Relaxed structures from a DFT study of Cu substituting for Al at the coincidence interface of RuAl(110) with Ti-terminated TiN(111)

They can include metastable forms and reference structures, such as a clean host or a free molecule. Learned potentials proposed many of the starting structures, and made any amorphous part.

A slab (Al77CuN63Ru78Ti84, net moment 17.2 μB), relaxed in r2SCAN with the first 68 atoms held:
303
Lattice="-2.9827 8.4365 0 -17.8964 -4.2182 0 0 0 33.09" pbc="T T F"
N -14.542 -3.151 12.512
N -12.57 -0.913 12.497
N -15.535 -0.338 12.491
N -18.515 0.248 12.505
N -10.617 1.309 12.548
N -13.598 1.882 12.526
N -16.556 2.457 12.535
N -11.647 4.104 12.512
N -14.607 4.693 12.485
N -3.623 5.074 12.537
N -17.485 -2.55 12.551
N -9.612 -1.518 12.564
N -4.587 0.071 12.612
N -7.617 0.705 12.587
N -2.596 2.283 12.603
N -5.631 2.909 12.602
N -19.497 3.048 12.554
N -8.658 3.514 12.564
N -6.622 5.694 12.595
N -9.627 6.313 12.62
N -4.571 7.875 12.579
Ti -11.995 2.434 13.645
Ti -12.896 -2.577 13.671
Ti -15.791 -1.997 13.681
Ti -18.78 -1.41 13.663
Ti -7.98 -0.923 13.706
Ti -10.929 -0.317 13.71
Ti -13.887 0.222 13.735
Ti -16.855 0.752 13.744
Ti -19.837 1.321 13.712
Ti -8.972 1.828 13.741
Ti -14.958 3.036 13.662
Ti -3.946 3.429 13.73
Ti -17.883 3.623 13.701
Ti -20.792 4.231 13.72
Ti -12.997 5.222 13.688
Ti -4.922 6.165 13.694
Ti -7.95 6.827 13.738
Ti -2.849 0.608 13.771
Ti -5.904 1.201 13.764
Ti -7.011 4.033 13.758
Ti -10.038 4.619 13.76
Ru -15.47 -3.628 15.797
Ru -12.335 0.42 15.821
Ru -9.36 0.365 15.821
Ru -15.378 0.53 15.838
Ru -18.414 0.641 15.845
Ru -15.34 4.634 15.788
Ru -6.486 0.363 15.936
Ru -0.652 0.641 15.897
Ru -12.19 4.625 15.875
Ru -6.302 4.822 15.922
Ru -3.452 4.836 15.864
Al -13.932 -1.593 16.047
Ru -3.638 0.549 16
Ru -9.165 4.659 15.965
Al -10.859 -1.746 16.077
Al -17.003 -1.483 16.068
Al -13.752 2.548 16.07
Al -10.732 2.527 16.069
Al -7.798 2.546 16.138
Al -16.845 2.63 16.089
Al -2.088 2.718 16.123
Al -19.919 2.755 16.115
Al -7.808 -1.767 16.24
Al -4.996 2.647 16.172
Al -4.99 6.977 16.248
Al -7.888 6.814 16.363
Ti -17.89 -4.203 6.531
Ti -12.9 -2.586 6.5
Ti -15.892 -1.992 6.508
Ti -18.882 -1.392 6.531
Ti -7.923 -0.965 6.541
Ti -10.908 -0.364 6.515
Ti -13.898 0.226 6.502
Ti -16.889 0.819 6.508
Ti -19.877 1.419 6.528
Ti -8.919 1.845 6.538
Ti -11.901 2.445 6.516
Ti -14.89 3.04 6.504
Ti -17.882 3.633 6.511
Ti -9.914 4.658 6.541
Ti -12.895 5.257 6.517
Ti -4.961 6.247 6.55
Ti -2.974 0.623 6.551
Ti -5.944 1.236 6.555
Ti -3.969 3.437 6.551
Ti -6.941 4.049 6.556
Ti -7.932 6.863 6.556
N -16.224 -3.674 7.629
N -11.242 -2.048 7.623
N -14.23 -1.455 7.616
N -17.218 -0.861 7.63
N -9.254 0.165 7.648
N -12.239 0.762 7.623
N -15.228 1.354 7.615
N -18.214 1.952 7.63
N -10.25 2.979 7.647
N -13.235 3.575 7.622
N -16.222 4.166 7.616
N -11.243 5.792 7.648
N -6.275 -0.438 7.674
N -1.311 1.149 7.656
N -4.291 1.76 7.676
N -7.271 2.373 7.672
N -2.307 3.96 7.653
N -5.289 4.572 7.675
N -8.266 5.185 7.672
N -3.3 6.775 7.656
N -6.281 7.387 7.677
Ti -14.565 -3.139 8.823
Ti -17.542 -2.546 8.846
Ti -9.59 -1.515 8.845
Ti -12.573 -0.921 8.824
Ti -15.559 -0.326 8.828
Ti -18.543 0.272 8.846
Ti -10.586 1.294 8.848
Ti -13.571 1.888 8.825
Ti -16.552 2.481 8.828
Ti -19.532 3.083 8.848
Ti -14.569 4.705 8.827
Ti -4.623 0.086 8.899
Ti -7.605 0.695 8.877
Ti -2.628 2.278 8.875
Ti -5.613 2.891 8.889
Ti -8.599 3.507 8.881
Ti -11.586 4.111 8.85
Ti -3.628 5.094 8.871
Ti -6.613 5.707 8.886
Ti -9.594 6.317 8.874
Ti -4.621 7.908 8.875
N -12.906 -2.599 10.072
N -15.878 -2.01 10.081
N -18.864 -1.41 10.103
N -7.937 -0.978 10.125
N -10.921 -0.377 10.089
N -13.901 0.212 10.071
N -2.961 0.61 10.137
N -16.877 0.803 10.078
N -5.95 1.226 10.148
N -19.859 1.403 10.101
N -8.936 1.835 10.119
N -11.922 2.432 10.083
N -14.906 3.019 10.069
N -3.962 3.416 10.127
N -17.876 3.614 10.081
N -6.954 4.036 10.137
N -20.851 4.217 10.106
N -9.935 4.65 10.119
N -12.913 5.249 10.086
N -4.95 6.236 10.129
N -7.938 6.85 10.146
Ti -16.206 -3.686 11.35
Ti -11.242 -2.051 11.326
Ti -14.215 -1.461 11.312
Ti -17.205 -0.879 11.325
Ti -12.261 0.762 11.333
Ti -15.223 1.345 11.343
Ti -10.279 2.971 11.347
Ti -13.266 3.564 11.31
Ti -16.227 4.158 11.315
Ti -6.28 -0.448 11.389
Ti -9.279 0.169 11.362
Ti -1.287 1.131 11.378
Ti -4.27 1.754 11.418
Ti -18.197 1.917 11.35
Ti -7.278 2.36 11.392
Ti -2.309 3.938 11.36
Ti -5.303 4.562 11.386
Ti -8.296 5.195 11.407
Ti -11.267 5.785 11.373
Ti -3.272 6.752 11.365
Ti -6.266 7.378 11.399
Al -16.866 4.733 18.048
Al -16.9 -3.65 18.086
Ru -15.394 -1.577 18.088
Ru -12.378 -1.637 18.082
Ru -18.389 -1.536 18.135
Al -10.866 0.449 18.075
Al -16.878 0.546 18.073
Al -13.861 0.485 18.06
Ru -15.347 2.605 18.095
Ru -12.339 2.563 18.104
Ru -9.368 2.566 18.142
Ru -18.371 2.663 18.111
Al -13.844 4.676 18.065
Al -1.973 4.785 18.099
Ru -9.386 -1.672 18.154
Al -7.916 0.463 18.157
Al -4.971 0.512 18.223
Al -1.991 0.568 18.17
Ru -6.415 2.604 18.185
Ru -3.459 2.655 18.173
Al -10.842 4.657 18.154
Al -7.854 4.697 18.209
Al -4.912 4.752 18.168
Ru -3.454 6.901 18.183
Ru -9.395 6.78 18.278
Ru -6.409 6.863 18.279
Al -16.865 -1.58 20.23
Al -13.877 -1.604 20.204
Al -10.898 -1.627 20.238
Ru -18.356 0.532 20.219
Ru -15.365 0.511 20.199
Ru -12.381 0.489 20.204
Ru -9.407 0.479 20.245
Ru -0.455 0.542 20.245
Al -16.858 2.625 20.213
Al -13.865 2.6 20.216
Al -10.882 2.588 20.241
Ru -18.352 4.745 20.199
Ru -15.366 4.715 20.195
Ru -12.385 4.689 20.233
Al -7.931 -1.631 20.317
Ru -6.433 0.49 20.292
Ru -3.441 0.525 20.291
Al -19.836 2.644 20.264
Al -7.911 2.595 20.288
Al -4.927 2.622 20.295
Al -1.954 2.64 20.273
Ru -9.39 4.692 20.282
Ru -6.404 4.724 20.291
Ru -3.429 4.749 20.259
Al -4.91 6.854 20.334
Al -7.907 6.827 20.359
Al -16.849 -3.697 22.336
Ru -15.363 -1.596 22.334
Ru -12.394 -1.609 22.341
Al -16.856 0.513 22.32
Al -13.871 0.508 22.316
Al -10.901 0.488 22.342
Ru -15.366 2.614 22.328
Al -16.859 4.726 22.314
Al -13.879 4.712 22.327
Ru -18.346 -1.59 22.363
Ru -9.417 -1.617 22.386
Al -7.927 0.497 22.376
Al -4.931 0.505 22.39
Al -1.938 0.518 22.372
Ru -18.34 2.624 22.355
Ru -12.363 2.606 22.358
Ru -9.427 2.606 22.392
Ru -6.42 2.613 22.395
Ru -3.437 2.623 22.396
Al -10.9 4.72 22.362
Al -7.911 4.717 22.389
Al -4.916 4.732 22.384
Al -1.937 4.735 22.355
Ru -9.406 6.824 22.418
Ru -6.411 6.838 22.422
Ru -3.421 6.848 22.397
Al -16.849 -1.601 24.45
Al -13.88 -1.604 24.442
Ru -18.336 0.509 24.442
Ru -15.362 0.503 24.422
Ru -12.387 0.524 24.444
Al -13.898 2.615 24.429
Ru -18.341 4.728 24.433
Ru -15.369 4.729 24.424
Al -10.912 -1.597 24.455
Al -7.919 -1.618 24.486
Ru -9.42 0.518 24.469
Ru -6.427 0.496 24.475
Ru -3.434 0.513 24.478
Ru -0.442 0.515 24.456
Al -19.824 2.619 24.48
Al -16.85 2.617 24.453
Cu -10.905 2.611 24.474
Al -7.895 2.61 24.479
Al -4.929 2.617 24.504
Al -1.938 2.622 24.481
Ru -12.389 4.701 24.456
Ru -9.414 4.695 24.482
Ru -6.418 4.729 24.479
Ru -3.429 4.73 24.469
Al -7.908 6.834 24.51
Al -4.917 6.84 24.504
Al -16.842 -3.718 26.535
Ru -15.363 -1.605 26.544
Ru -12.392 -1.596 26.54
Ru -9.422 -1.6 26.546
Al -16.843 0.512 26.523
Al -13.892 0.503 26.525
Al -10.912 0.523 26.547
Ru -15.357 2.617 26.548
Ru -12.414 2.616 26.516
Ru -9.404 2.619 26.533
Al -16.852 4.722 26.522
Al -13.898 4.73 26.528
Al -1.925 4.726 26.543
Ru -18.329 -1.6 26.557
Al -7.915 0.507 26.555
Al -4.931 0.508 26.561
Al -1.929 0.508 26.553
Ru -18.33 2.617 26.56
Ru -6.429 2.615 26.592
Ru -3.426 2.617 26.582
Al -10.915 4.717 26.558
Al -7.905 4.731 26.565
Al -4.92 4.722 26.559
Ru -9.418 6.827 26.578
Ru -6.413 6.837 26.593
Ru -3.422 6.835 26.577

A slab (Al77CuN63Ru78Ti84, net moment 18.5 μB), relaxed in r2SCAN with the first 68 atoms held:
303
Lattice="-2.9827 8.4365 0 -17.8964 -4.2182 0 0 0 33.09" pbc="T T F"
N -14.542 -3.151 12.512
N -12.57 -0.913 12.497
N -15.535 -0.338 12.491
N -18.515 0.248 12.505
N -10.617 1.309 12.548
N -13.598 1.882 12.526
N -16.556 2.457 12.535
N -11.647 4.104 12.512
N -14.607 4.693 12.485
N -3.623 5.074 12.537
N -17.485 -2.55 12.551
N -9.612 -1.518 12.564
N -4.587 0.071 12.612
N -7.617 0.705 12.587
N -2.596 2.283 12.603
N -5.631 2.909 12.602
N -19.497 3.048 12.554
N -8.658 3.514 12.564
N -6.622 5.694 12.595
N -9.627 6.313 12.62
N -4.571 7.875 12.579
Ti -11.995 2.434 13.645
Ti -12.896 -2.577 13.671
Ti -15.791 -1.997 13.681
Ti -18.78 -1.41 13.663
Ti -7.98 -0.923 13.706
Ti -10.929 -0.317 13.71
Ti -13.887 0.222 13.735
Ti -16.855 0.752 13.744
Ti -19.837 1.321 13.712
Ti -8.972 1.828 13.741
Ti -14.958 3.036 13.662
Ti -3.946 3.429 13.73
Ti -17.883 3.623 13.701
Ti -20.792 4.231 13.72
Ti -12.997 5.222 13.688
Ti -4.922 6.165 13.694
Ti -7.95 6.827 13.738
Ti -2.849 0.608 13.771
Ti -5.904 1.201 13.764
Ti -7.011 4.033 13.758
Ti -10.038 4.619 13.76
Ru -15.47 -3.628 15.797
Ru -12.335 0.42 15.821
Ru -9.36 0.365 15.821
Ru -15.378 0.53 15.838
Ru -18.414 0.641 15.845
Ru -15.34 4.634 15.788
Ru -6.486 0.363 15.936
Ru -0.652 0.641 15.897
Ru -12.19 4.625 15.875
Ru -6.302 4.822 15.922
Ru -3.452 4.836 15.864
Al -13.932 -1.593 16.047
Ru -3.638 0.549 16
Ru -9.165 4.659 15.965
Al -10.859 -1.746 16.077
Al -17.003 -1.483 16.068
Al -13.752 2.548 16.07
Al -10.732 2.527 16.069
Al -7.798 2.546 16.138
Al -16.845 2.63 16.089
Al -2.088 2.718 16.123
Al -19.919 2.755 16.115
Al -7.808 -1.767 16.24
Al -4.996 2.647 16.172
Al -4.99 6.977 16.248
Al -7.888 6.814 16.363
Cu -2.334 3.891 4.66
Ti -17.884 -4.203 6.53
Ti -12.899 -2.585 6.498
Ti -15.893 -1.994 6.506
Ti -18.888 -1.385 6.55
Ti -7.923 -0.966 6.539
Ti -10.909 -0.366 6.515
Ti -13.891 0.227 6.5
Ti -2.976 0.631 6.536
Ti -16.891 0.817 6.499
Ti -19.879 1.406 6.537
Ti -8.921 1.844 6.537
Ti -11.903 2.444 6.516
Ti -14.884 3.043 6.502
Ti -17.883 3.632 6.51
Ti -9.914 4.659 6.539
Ti -12.897 5.258 6.518
Ti -4.958 6.241 6.537
Ti -5.947 1.238 6.554
Ti -3.96 3.441 6.569
Ti -6.941 4.046 6.555
Ti -7.942 6.86 6.552
N -16.223 -3.674 7.629
N -11.242 -2.048 7.624
N -14.23 -1.455 7.614
N -17.21 -0.86 7.63
N -9.254 0.165 7.647
N -12.238 0.762 7.625
N -15.231 1.353 7.609
N -18.209 1.953 7.627
N -10.251 2.979 7.646
N -13.234 3.575 7.623
N -16.222 4.166 7.613
N -11.244 5.792 7.647
N -6.277 -0.438 7.673
N -1.311 1.143 7.653
N -4.294 1.755 7.675
N -7.273 2.373 7.672
N -2.307 3.961 7.693
N -5.296 4.576 7.675
N -8.266 5.184 7.671
N -3.303 6.778 7.652
N -6.278 7.389 7.662
Ti -14.565 -3.139 8.821
Ti -17.54 -2.547 8.848
Ti -9.59 -1.515 8.845
Ti -12.572 -0.922 8.825
Ti -15.559 -0.326 8.825
Ti -10.586 1.294 8.847
Ti -13.572 1.888 8.825
Ti -16.552 2.481 8.824
Ti -19.531 3.083 8.849
Ti -14.569 4.705 8.827
Ti -4.623 0.086 8.893
Ti -18.533 0.276 8.855
Ti -7.606 0.695 8.876
Ti -2.63 2.267 8.884
Ti -5.615 2.891 8.892
Ti -8.599 3.507 8.879
Ti -11.586 4.111 8.85
Ti -3.636 5.101 8.881
Ti -6.613 5.708 8.881
Ti -9.596 6.316 8.874
Ti -4.62 7.908 8.866
N -12.906 -2.599 10.071
N -15.878 -2.01 10.08
N -18.862 -1.411 10.105
N -7.937 -0.978 10.125
N -10.921 -0.378 10.089
N -13.9 0.212 10.071
N -2.963 0.607 10.137
N -16.873 0.804 10.079
N -5.95 1.225 10.146
N -19.859 1.404 10.103
N -8.936 1.835 10.118
N -11.922 2.431 10.082
N -14.905 3.019 10.069
N -3.964 3.416 10.129
N -17.876 3.613 10.08
N -6.954 4.037 10.136
N -20.852 4.216 10.104
N -9.935 4.65 10.119
N -12.913 5.249 10.086
N -4.954 6.238 10.129
N -7.939 6.85 10.144
Ti -16.206 -3.686 11.349
Ti -11.242 -2.051 11.327
Ti -14.215 -1.461 11.312
Ti -17.205 -0.88 11.326
Ti -12.26 0.762 11.333
Ti -15.224 1.345 11.341
Ti -10.28 2.971 11.347
Ti -13.266 3.564 11.31
Ti -16.226 4.158 11.314
Ti -6.28 -0.448 11.388
Ti -9.279 0.169 11.362
Ti -1.286 1.131 11.377
Ti -4.271 1.754 11.418
Ti -18.197 1.918 11.351
Ti -7.278 2.36 11.391
Ti -2.309 3.937 11.361
Ti -5.304 4.562 11.387
Ti -8.296 5.195 11.405
Ti -11.268 5.785 11.374
Ti -3.271 6.753 11.364
Ti -6.266 7.378 11.395
Al -16.866 4.733 18.048
Al -16.899 -3.651 18.091
Ru -15.393 -1.577 18.086
Ru -12.377 -1.64 18.083
Ru -18.389 -1.537 18.13
Al -10.867 0.448 18.072
Al -16.879 0.544 18.078
Al -13.861 0.483 18.064
Ru -15.346 2.603 18.095
Ru -12.338 2.561 18.108
Ru -9.369 2.568 18.146
Ru -18.371 2.662 18.108
Al -13.843 4.674 18.061
Al -1.972 4.783 18.108
Ru -9.386 -1.673 18.154
Al -7.919 0.464 18.154
Al -4.97 0.513 18.223
Al -1.991 0.568 18.174
Ru -6.417 2.606 18.184
Ru -3.46 2.656 18.17
Al -10.841 4.656 18.152
Al -7.853 4.699 18.214
Al -4.911 4.752 18.173
Ru -3.454 6.9 18.178
Ru -9.396 6.783 18.279
Ru -6.412 6.862 18.277
Al -16.857 -1.583 20.218
Al -13.877 -1.606 20.206
Al -10.897 -1.626 20.24
Ru -18.352 0.532 20.23
Ru -15.367 0.51 20.207
Ru -12.378 0.485 20.206
Ru -9.41 0.479 20.243
Ru -0.455 0.542 20.244
Al -16.849 2.624 20.205
Al -13.862 2.598 20.218
Ru -18.347 4.74 20.2
Ru -15.361 4.715 20.193
Ru -12.384 4.692 20.23
Al -7.933 -1.629 20.319
Ru -6.438 0.492 20.29
Ru -3.446 0.531 20.291
Al -19.839 2.642 20.258
Al -10.883 2.591 20.255
Al -7.913 2.599 20.289
Al -4.935 2.622 20.288
Al -1.952 2.642 20.268
Ru -9.393 4.699 20.285
Ru -6.4 4.725 20.301
Ru -3.431 4.748 20.27
Al -4.918 6.858 20.32
Al -7.906 6.831 20.36
Al -16.848 -3.704 22.328
Ru -18.326 -1.576 22.345
Ru -15.361 -1.597 22.333
Ru -12.386 -1.61 22.346
Al -13.877 0.501 22.322
Al -10.898 0.496 22.343
Ru -18.323 2.612 22.334
Ru -15.362 2.612 22.331
Al -16.854 4.726 22.316
Al -13.881 4.712 22.33
Ru -9.418 -1.616 22.389
Al -16.864 0.512 22.358
Al -7.925 0.497 22.378
Al -4.933 0.508 22.392
Al -1.94 0.523 22.362
Ru -12.385 2.604 22.356
Ru -9.405 2.608 22.389
Ru -6.424 2.616 22.399
Ru -3.455 2.64 22.377
Al -10.903 4.713 22.362
Al -7.904 4.725 22.395
Al -4.903 4.735 22.428
Al -1.935 4.736 22.379
Ru -9.413 6.827 22.421
Ru -6.412 6.841 22.42
Ru -3.441 6.836 22.376
Al -1.928 2.576 24.331
Al -19.827 2.665 24.33
Al -16.825 -1.6 24.438
Al -13.885 -1.599 24.447
Ru -15.375 0.511 24.438
Ru -12.394 0.504 24.431
Al -16.828 2.625 24.432
Ru -18.343 4.724 24.44
Ru -15.372 4.729 24.435
Ru -12.393 4.717 24.45
Al -10.909 -1.603 24.481
Al -7.921 -1.611 24.508
Ru -9.414 0.501 24.463
Ru -6.424 0.496 24.485
Ru -3.429 0.521 24.487
Ru -0.443 0.514 24.46
Al -13.884 2.615 24.456
Al -10.902 2.611 24.481
Al -7.91 2.61 24.505
Al -4.954 2.607 24.484
Ru -9.405 4.717 24.469
Ru -6.407 4.72 24.496
Al -7.9 6.83 24.513
Al -4.94 6.837 24.49
Ru -18.387 0.514 24.631
Ru -3.374 4.719 24.663
Ru -18.48 -1.483 26.445
Ru -18.473 2.526 26.442
Al -16.883 -3.617 26.506
Al -1.888 0.411 26.525
Al -13.866 0.521 26.516
Al -10.93 0.49 26.535
Ru -3.282 2.714 26.459
Al -16.902 4.674 26.523
Al -13.886 4.736 26.536
Al -10.89 4.741 26.545
Ru -3.275 6.727 26.461
Ru -15.352 -1.597 26.559
Ru -12.428 -1.628 26.556
Ru -9.419 -1.605 26.578
Al -16.755 0.516 26.613
Al -7.929 0.496 26.562
Al -4.882 0.554 26.561
Ru -15.369 2.63 26.556
Ru -12.394 2.629 26.56
Ru -9.421 2.6 26.581
Ru -6.42 2.6 26.602
Al -7.931 4.712 26.557
Al -5.013 4.717 26.649
Ru -6.422 6.832 26.608
Ru -9.382 6.856 26.591
